Relaxed structures from a DFT study of interstitial F next to interstitial H in SiGe (F-43m)

They can include metastable forms and reference structures, such as a clean host or a free molecule. Learned potentials proposed many of the starting structures, and made any amorphous part.

A periodic cell (FGe128HSi128), relaxed in r2SCAN:
258
Lattice="-11.0934 11.0934 11.0934 11.0934 -11.0934 11.0934 11.0934 11.0934 -11.0934" pbc="T T T"
Si 9.652 9.723 -9.653
Ge 8.286 8.311 -8.286
Si 9.701 6.929 -6.921
Si 15.255 6.928 -6.926
Si 6.913 9.71 -6.913
Si 12.477 9.704 -6.922
Si 9.7 12.482 -6.926
Ge 8.315 5.542 -5.54
Ge 13.866 5.543 -5.541
Ge 5.535 8.318 -5.536
Ge 11.09 8.317 -5.539
Ge 8.316 11.094 -5.541
Ge 5.547 13.865 -5.548
Si 4.162 4.177 -4.163
Si 9.711 4.162 -4.156
Si 15.253 4.158 -4.157
Si 6.934 6.938 -4.156
Si 12.482 6.933 -4.156
Si 4.153 9.707 -4.154
Si 9.706 9.709 -4.156
Si 6.931 12.48 -4.157
Si 4.161 15.251 -4.161
Ge 2.777 2.807 -2.777
Ge 8.326 2.78 -2.771
Ge 13.865 2.772 -2.772
Ge 11.096 5.549 -2.771
Ge 5.552 5.553 -2.771
Ge 2.771 8.318 -2.771
Ge 8.322 8.323 -2.771
Ge 5.545 11.093 -2.772
Ge 2.775 13.864 -2.775
Ge 2.833 19.323 -2.834
Si 4.213 1.44 -1.362
Si 9.707 1.388 -1.385
Si 15.252 1.386 -1.387
Si 20.772 1.403 -1.378
Si 1.389 4.176 -1.389
Si 6.954 4.181 -1.384
Si 12.48 4.159 -1.386
Si 4.161 6.935 -1.385
Si 9.715 6.942 -1.386
Si 1.388 9.706 -1.388
Si 6.932 9.707 -1.386
Si 4.159 12.479 -1.387
Si 1.384 15.242 -1.384
Si 4.176 17.999 -1.378
H 0.731 20.145 -0.731
Ge 8.325 0.002 0.006
Ge 13.865 0 -0.002
Ge 19.397 0.001 0.002
Ge 0.005 2.776 -0.005
Ge 5.584 2.812 0.016
Ge 11.094 2.774 0.001
Ge 16.638 2.773 -0.003
Ge 13.866 5.545 -0.002
Ge 2.775 5.552 0.006
Ge 8.334 5.561 0.002
Ge 0.004 8.319 -0.004
Ge 5.547 8.321 0.001
Ge 11.097 8.325 0.001
Ge 2.773 11.092 -0.002
Ge 8.318 11.093 -0.002
Ge -0.003 13.859 0.003
Ge 5.546 13.866 -0.003
Ge 2.774 16.624 0.002
Ge 2.833 0.061 0.091
Ge -0.18 19.234 0.18
Si 4.176 -1.395 1.414
Si 9.709 -1.385 1.389
Si 15.249 -1.385 1.387
Si 1.378 1.403 1.414
Si 6.942 1.393 1.394
Si 12.479 1.384 1.385
Si 18.019 1.389 1.393
Si -1.384 4.159 1.384
Si 4.166 4.17 1.394
Si 9.708 4.162 1.388
Si 15.253 4.156 1.382
Si 1.388 6.936 1.389
Si 6.935 6.936 1.388
Si 12.481 6.931 1.384
Si -1.378 9.706 1.378
Si 4.157 9.706 1.385
Si 9.704 9.708 1.384
Si 1.388 12.477 1.387
Si 6.929 12.48 1.382
Si -1.392 15.241 1.392
Si 4.162 15.246 1.393
Si 1.402 17.973 1.44
Ge 2.774 -2.775 2.79
Ge 8.319 -2.772 2.773
Ge 13.864 -2.77 2.771
Ge -0.002 0.001 2.79
Ge 5.56 0.003 2.786
Ge 11.095 0 2.775
Ge 16.634 0 2.777
Ge -2.773 2.774 2.772
Ge 2.776 2.787 2.786
Ge 8.327 2.775 2.78
Ge 13.866 2.768 2.768
Ge 0.001 5.547 2.773
Ge 11.094 5.548 2.774
Ge 16.641 5.54 2.766
Ge 5.547 5.554 2.78
Ge -2.76 8.319 2.759
Ge 2.773 8.322 2.775
Ge 8.32 8.322 2.774
Ge 13.868 8.314 2.768
Ge 0.002 11.091 2.771
Ge 5.541 11.094 2.768
Ge 11.087 11.095 2.768
Ge -2.779 13.86 2.778
Ge 2.773 13.861 2.777
Ge 8.313 13.868 2.766
Ge -0.01 16.607 2.807
Si -4.139 9.705 4.139
Si 9.705 -4.158 4.158
Si 15.249 -4.155 4.159
Si 6.941 -1.385 4.167
Si 12.479 -1.386 4.161
Si 4.161 1.388 4.163
Si 9.711 1.387 4.164
Si 15.25 1.387 4.162
Si -4.159 4.159 4.159
Si 1.387 4.168 4.167
Si 6.934 4.161 4.161
Si 12.481 4.153 4.152
Si -1.385 6.932 4.158
Si 4.159 6.938 4.164
Si 9.709 6.936 4.161
Si 1.387 9.707 4.161
Si 6.926 9.708 4.152
Si -1.383 12.476 4.159
Si 4.16 12.477 4.162
Si -4.165 15.249 4.165
Si 1.389 15.233 4.18
Ge 8.313 -5.539 5.546
Ge 13.864 -5.54 5.541
Ge 5.546 -2.77 5.548
Ge 11.092 -2.772 5.546
Ge 2.775 0.002 5.55
Ge 13.865 -0.001 5.548
Ge 0.003 2.773 5.548
Ge 5.547 2.775 5.549
Ge 11.096 2.772 5.547
Ge -2.766 5.54 5.546
Ge 8.321 5.548 5.546
Ge 13.869 5.534 5.533
Ge -5.509 8.304 5.509
Ge 0 8.319 5.546
Ge 5.545 8.324 5.547
Ge 11.098 8.326 5.544
Ge -2.767 11.092 5.541
Ge 2.772 11.092 5.548
Ge 8.307 11.096 5.533
Ge 5.544 13.868 5.546
Ge 8.325 0 5.552
Ge 2.773 5.552 5.552
Ge -5.551 13.863 5.551
Ge -0.002 13.856 5.558
Si 9.699 -6.924 6.927
Si 6.929 -4.156 6.934
Si 12.478 -4.159 6.932
Si 4.159 -1.386 6.934
Si 9.708 -1.387 6.936
Si 1.386 1.386 6.934
Si 6.931 1.384 6.933
Si 12.48 1.386 6.934
Si -1.383 4.156 6.934
Si 4.156 4.158 6.933
Si 9.7 4.153 6.931
Si -4.151 6.927 6.927
Si 1.386 6.935 6.936
Si 6.926 6.928 6.931
Si 12.471 6.906 6.917
Si -6.881 9.682 6.88
Si -1.386 9.705 6.932
Si 4.158 9.707 6.934
Si 9.679 9.698 6.917
Si -4.143 12.483 6.931
Si 1.386 12.474 6.94
Si 6.93 12.482 6.932
Ge 8.307 -8.306 8.317
Ge 5.541 -5.541 8.32
Ge 11.087 -5.542 8.318
Ge 2.773 -2.771 8.321
Ge 8.318 -2.771 8.32
Ge 0.002 0 8.321
Ge 5.545 -0.001 8.321
Ge 11.095 -0.001 8.32
Ge -2.768 2.768 8.32
Ge 2.772 2.772 8.321
Ge 8.316 2.768 8.32
Ge -5.534 5.534 8.317
Ge 0.002 5.545 8.32
Ge 5.54 5.543 8.32
Ge 11.091 5.531 8.319
Ge -2.769 8.314 8.318
Ge 2.772 8.322 8.32
Ge 8.303 8.319 8.319
Ge -5.514 11.097 8.316
Ge -0.003 11.092 8.322
Ge 5.543 11.095 8.318
Ge 11.002 11.154 8.26
F -8.369 11.045 8.368
Si -9.348 10.066 9.348
Si 6.926 -6.925 9.706
Si 4.157 -4.158 9.707
Si 9.704 -4.157 9.705
Si 1.388 -1.385 9.708
Si 6.932 -1.387 9.706
Si -1.385 1.384 9.707
Si 4.153 1.381 9.706
Si 9.706 1.383 9.705
Si 6.913 4.14 9.704
Si -4.152 4.153 9.706
Si 1.386 4.159 9.706
Si -1.384 6.931 9.705
Si 4.156 6.933 9.705
Si 9.652 6.88 9.691
Si -4.144 9.71 9.704
Si 1.385 9.708 9.705
Si 6.922 9.704 9.709
Ge 8.32 -5.547 11.092
Ge 5.547 -2.774 11.093
Ge 2.771 -0.002 11.095
Ge 8.321 -0.002 11.091
Ge -0.002 2.774 11.093
Ge 5.535 2.762 11.095
Ge -2.774 5.548 11.092
Ge 2.771 5.549 11.091
Ge 8.286 5.513 11.103
Ge -5.544 8.326 11.088
Ge -0.002 8.325 11.089
Ge 5.539 8.317 11.096
Si 6.935 -4.161 12.478
Si 4.161 -1.388 12.479
Si 1.384 1.388 12.479
Si 6.934 1.383 12.476
Si -1.389 4.162 12.478
Si 4.155 4.162 12.476
Si -4.162 6.936 12.477
Si 1.385 6.942 12.471
Si 6.921 6.928 12.485
Ge 5.552 -0.002 13.86
Ge 2.771 2.78 13.86
Ge -5.547 5.548 13.865
Ge 5.539 5.542 13.872
Ge -0.002 5.561 13.853
Si 4.166 -4.167 15.244
Si 1.389 -1.384 15.237
Si -1.394 1.393 15.244
Si 4.162 1.39 15.236
Si 1.384 4.181 15.232
Si -4.162 4.161 15.252
Ge 2.777 0.004 16.607
Ge -0.016 2.812 16.602
Si 1.362 1.44 17.974
